Relaxed point defects in La4Sc4AsBrSe10 (P1)

Each is one defect in a periodic cell, named by the atoms that it adds and removes. Nearby atoms may have rearranged, and its site needn't be the most stable one. Unless it was free, the lattice is the bulk crystal's, which may come from another functional.

One Sc vacancy (As4Br4La16Sc15Se40, net moment 1 μB), relaxed in r2SCAN:
79
Lattice="-9.1563 0.006 -10.182 -19.382 -10.0412 -10.1868 -19.3876 10.0588 -10.1829" pbc="T T T"
Se -43.903 -0.681 -27.959
Se -40.818 0.604 -25.898
Sc -38.284 -0.041 -25.165
Se -37.902 2.527 -24.608
La -35.289 2.533 -23.125
La -36.734 -2.611 -22.401
As -38.591 -0.111 -22.406
As -36.623 0.454 -21.195
Se -34.117 -2.606 -21.016
Se -29.548 2.505 -20.647
Se -29.272 -7.457 -20.489
Sc -34.138 -0.1 -20.393
Sc -28.699 -4.955 -20.227
Sc -28.618 5.017 -20.198
Se -28.034 7.492 -19.817
Se -27.949 -2.44 -19.702
Se -33.584 2.392 -19.551
Se -31.261 -4.375 -19.537
Br -31.33 -0.572 -19.49
Se -31.28 5.553 -19.508
La -26.204 -7.533 -18.592
La -25.886 2.497 -18.461
La -30.932 2.63 -18.006
Se -24.484 -4.53 -17.761
Se -24.553 -0.669 -17.778
Se -24.504 5.545 -17.736
Se -28.229 -5.536 -17.596
Br -28.33 0.653 -17.644
Se -28.242 4.351 -17.63
La -32.271 -2.607 -17.285
La -26.812 7.425 -17.109
La -26.727 -2.684 -16.951
Se -29.581 -2.487 -15.899
Se -21.527 0.55 -15.91
Se -24.921 -7.616 -15.752
Se -21.498 -5.633 -15.772
Se -21.521 4.455 -15.808
Se -24.841 2.482 -15.625
Sc -24.095 -5.162 -15.153
Sc -24.099 -0.041 -15.212
Sc -18.941 -5.011 -15.144
Sc -24.111 5.005 -15.111
Sc -18.992 5.022 -15.081
Sc -19.029 -0.098 -15.023
Se -23.417 -2.594 -14.717
Se -26.619 -0.713 -14.575
Se -23.288 7.509 -14.6
Se -26.656 5.651 -14.453
Se -26.655 -4.542 -14.421
Se -18.638 2.489 -14.429
La -21.401 2.354 -13.293
La -21.214 -7.5 -13.064
La -15.982 2.415 -13.001
Se -19.922 -4.439 -12.656
As -20 -0.623 -12.678
Se -23.654 -5.72 -12.563
Se -23.721 0.492 -12.561
Se -19.934 5.637 -12.63
Se -23.629 4.365 -12.548
La -17.408 -2.435 -12.213
La -22.198 -2.547 -12.011
La -22.113 7.536 -11.81
Se -14.685 -2.565 -10.884
Se -16.939 -5.575 -10.798
As -16.904 0.586 -10.777
Se -16.901 4.35 -10.76
Sc -19.394 0.057 -10.276
Sc -14.411 -5.084 -10.09
Sc -14.497 -0.027 -10.121
Sc -14.352 4.922 -10.071
Br -11.876 -0.641 -9.308
Se -13.918 2.447 -9.221
La -11.317 2.61 -7.76
Br -8.925 0.518 -7.422
La -12.914 -2.596 -7.157
Se -10.213 -2.556 -5.85
Sc -4.684 -0.025 -4.968
Se -7.267 -0.639 -4.308
Se -4.124 0.521 -2.359
